Relaxed crystal structures

Ti2SnS5 (P21/m), relaxed in r2SCAN+rVV10:
{"group": "P2_1/m", "cell": {"a": 12.614, "b": 3.49, "c": 8.174, "beta": 99.88}, "sites": [["Ti", "2e", 0.0833, 0.25, 0.1498], ["Ti", "2e", 0.2482, 0.75, 0.4561], ["Sn", "2e", 0.4306, 0.25, 0.7598], ["S", "2e", 0.9485, 0.75, 0.1492], ["S", "2e", 0.1145, 0.25, 0.4511], ["S", "2e", 0.2823, 0.75, 0.7559], ["S", "2e", 0.2173, 0.75, 0.1529], ["S", "2e", 0.3833, 0.25, 0.4417]]}

TiSnS3 (C2/m), relaxed in r2SCAN+rVV10:
{"group": "C2/m", "cell": {"a": 13.934, "b": 3.567, "c": 9.067, "beta": 95.54}, "sites": [["Ti", "4i", 0.2969, 0, 0.861], ["Sn", "4i", 0.3977, 0.5, 0.5734], ["S", "4i", 0.354, 0.5, 0.0288], ["S", "4i", 0.2343, 0.5, 0.6861], ["S", "4i", 0.4539, 0, 0.7633]]}

Ti2SnS5 (C2/m), relaxed in r2SCAN+rVV10:
{"group": "C2/m", "cell": {"a": 13.145, "b": 3.485, "c": 18.037, "beta": 122.48}, "sites": [["Ti", "4i", 0.2403, 0, 0.9149], ["Ti", "4i", 0.2181, 0.5, 0.7428], ["Sn", "4i", 0.2116, 0, 0.5706], ["S", "4i", 0.3725, 0.5, 0.0143], ["S", "4i", 0.3491, 0, 0.8421], ["S", "4i", 0.346, 0.5, 0.6817], ["S", "4i", 0.1092, 0.5, 0.8157], ["S", "4i", 0.0841, 0, 0.64]]}

Ti5Sn2S12 (C2/m), relaxed in r2SCAN+rVV10:
{"group": "C2/m", "cell": {"a": 12.818, "b": 3.465, "c": 21.97, "beta": 121.99}, "sites": [["Ti", "2a", 0, 0, 0], ["Ti", "4i", 0.0243, 0.5, 0.1415], ["Ti", "4i", 0.0363, 0, 0.2788], ["Sn", "4i", 0.0629, 0.5, 0.4298], ["S", "4i", 0.8802, 0.5, 0.0126], ["S", "4i", 0.9011, 0, 0.1517], ["S", "4i", 0.9165, 0.5, 0.2907], ["S", "4i", 0.1435, 0, 0.1286], ["S", "4i", 0.1615, 0.5, 0.2695], ["S", "4i", 0.1895, 0, 0.4119]]}

Ti5Sn2S12 (C2/m), relaxed in r2SCAN+rVV10:
{"group": "C2/m", "cell": {"a": 13.272, "b": 3.485, "c": 20.743, "beta": 124.1}, "sites": [["Ti", "2a", 0, 0, 0], ["Ti", "4i", 0.9742, 0.5, 0.8497], ["Ti", "4i", 0.9471, 0, 0.6985], ["Sn", "4i", 0.9323, 0.5, 0.5448], ["S", "4i", 0.865, 0.5, 0.9117], ["S", "4i", 0.84, 0, 0.7614], ["S", "4i", 0.8095, 0.5, 0.6071], ["S", "4i", 0.1092, 0, 0.938], ["S", "4i", 0.0809, 0.5, 0.7865], ["S", "4i", 0.0697, 0, 0.6435]]}

Ti5Sn2S12 (C2/m), relaxed in r2SCAN+rVV10:
{"group": "C2/m", "cell": {"a": 28.974, "b": 3.477, "c": 8.183, "beta": 90.47}, "sites": [["Ti", "2a", 0, 0, 0], ["Ti", "4i", 0.071, 0.5, 0.2595], ["Ti", "4i", 0.1419, 0, 0.5233], ["Sn", "4i", 0.2205, 0.5, 0.7794], ["S", "4i", 0.013, 0, 0.2916], ["S", "4i", 0.0845, 0.5, 0.5523], ["S", "4i", 0.1569, 0, 0.8143], ["S", "4i", 0.0579, 0.5, 0.968], ["S", "4i", 0.1285, 0, 0.2281], ["S", "4i", 0.1999, 0.5, 0.4738]]}

Ti5Sn2Se12 (C2/m), relaxed in r2SCAN+rVV10:
{"group": "C2/m", "cell": {"a": 30.407, "b": 3.617, "c": 8.576, "beta": 92.22}, "sites": [["Ti", "2a", 0, 0, 0], ["Ti", "4i", 0.0707, 0.5, 0.265], ["Ti", "4i", 0.1423, 0, 0.5308], ["Sn", "4i", 0.2209, 0.5, 0.7869], ["Se", "4i", 0.012, 0, 0.2954], ["Se", "4i", 0.084, 0.5, 0.5606], ["Se", "4i", 0.1575, 0, 0.8269], ["Se", "4i", 0.0586, 0.5, 0.9692], ["Se", "4i", 0.1289, 0, 0.2329], ["Se", "4i", 0.2003, 0.5, 0.4794]]}

Ti5Sn2S12 (C2/m), relaxed in r2SCAN+rVV10:
{"group": "C2/m", "cell": {"a": 37.383, "b": 3.474, "c": 6.4, "beta": 99.67}, "sites": [["Ti", "2a", 0, 0, 0], ["Ti", "4i", 0.0749, 0.5, 0.9141], ["Ti", "4i", 0.1502, 0, 0.8238], ["Sn", "4i", 0.2254, 0.5, 0.6975], ["S", "4i", 0.037, 0, 0.7246], ["S", "4i", 0.1118, 0.5, 0.6401], ["S", "4i", 0.1817, 0, 0.5183], ["S", "4i", 0.0379, 0.5, 0.1892], ["S", "4i", 0.1131, 0, 0.0987], ["S", "4i", 0.1901, 0.5, 0.0103]]}

Ti5Sn2S12 (C2/m), relaxed in r2SCAN:
{"group": "C2/m", "cell": {"a": 29.77, "b": 3.495, "c": 8.422, "beta": 90.5}, "sites": [["Ti", "2a", 0, 0, 0], ["Ti", "4i", 0.0707, 0.5, 0.2491], ["Ti", "4i", 0.141, 0, 0.5041], ["Sn", "4i", 0.2152, 0.5, 0.7593], ["S", "4i", 0.0144, 0, 0.283], ["S", "4i", 0.0851, 0.5, 0.5327], ["S", "4i", 0.1533, 0, 0.7886], ["S", "4i", 0.0561, 0.5, 0.9662], ["S", "4i", 0.1266, 0, 0.2175], ["S", "4i", 0.1979, 0.5, 0.4602]]}
